Relaxed surfaces of PbF4 (I4/mmm)

Miller indices refer to the conventional cell with roughly a = 4.2 Å, c = 8.0 Å. A slab's termination, or an adsorbate's site, needn't be the most stable one. Unless it was free, the lattice is the bulk crystal's, which may come from another functional.

A (001) slab (16 F and 4 Pb atoms), relaxed in r2SCAN+rVV10:
20
Lattice="4.3459 0 0 0 4.3459 0 0 0 30.4635" pbc="T T F"
F 0 0 7.51
F 2.173 0 9.432
F 0 2.173 9.432
Pb 0 0 9.462
F 2.173 2.173 11.342
F 0 0 11.428
F 2.173 0 13.312
F 0 2.173 13.312
Pb 2.173 2.173 13.31
F 0 0 15.185
F 2.173 2.173 15.278
Pb 0 0 17.153
F 2.173 0 17.151
F 0 2.173 17.151
F 2.173 2.173 19.035
F 0 0 19.121
F 2.173 0 21.031
F 0 2.173 21.031
Pb 2.173 2.173 21.002
F 2.173 2.173 22.954

A (001) slab (24 F and 6 Pb atoms), relaxed in r2SCAN+rVV10 with the first 8 atoms held:
30
Lattice="4.3459 0 0 0 4.3459 0 0 0 38.4993" pbc="T T F"
Pb 0 0 17.241
F 2.173 0 17.241
F 0 2.173 17.241
F 0 0 19.236
F 2.173 2.173 19.264
F 2.173 0 21.259
F 0 2.173 21.259
Pb 2.173 2.173 21.259
F 0 0 7.586
Pb 0 0 9.538
F 2.173 0 9.508
F 0 2.173 9.508
F 2.173 2.173 11.415
F 0 0 11.504
F 2.173 0 13.384
F 0 2.173 13.384
Pb 2.173 2.173 13.384
F 0 0 15.272
F 2.173 2.173 15.351
F 0 0 23.148
F 2.173 2.173 23.227
Pb 0 0 25.116
F 2.173 0 25.115
F 0 2.173 25.115
F 2.173 2.173 26.995
F 0 0 27.084
F 2.173 0 28.992
F 0 2.173 28.992
Pb 2.173 2.173 28.962
F 2.173 2.173 30.913

A (001) slab (24 F and 6 Pb atoms), relaxed in r2SCAN+rVV10 with the first 10 atoms held:
30
Lattice="4.2829 0 0 0 4.2829 0 0 0 37.6716" pbc="T T F"
F 2.141 2.141 15.019
Pb 0 0 16.905
F 2.141 0 16.905
F 0 2.141 16.905
F 2.141 2.141 18.792
F 0 0 18.88
F 2.141 0 20.766
F 0 2.141 20.766
Pb 2.141 2.141 20.766
F 0 0 22.653
F 0 0 7.24
Pb 0 0 9.195
F 2.141 0 9.157
F 0 2.141 9.157
F 2.141 2.141 11.074
F 0 0 11.165
F 2.141 0 13.048
F 0 2.141 13.048
Pb 2.141 2.141 13.047
F 0 0 14.934
F 2.141 2.141 22.738
Pb 0 0 24.625
F 2.141 0 24.624
F 0 2.141 24.624
F 2.141 2.141 26.506
F 0 0 26.598
F 2.141 0 28.514
F 0 2.141 28.514
Pb 2.141 2.141 28.477
F 2.141 2.141 30.431
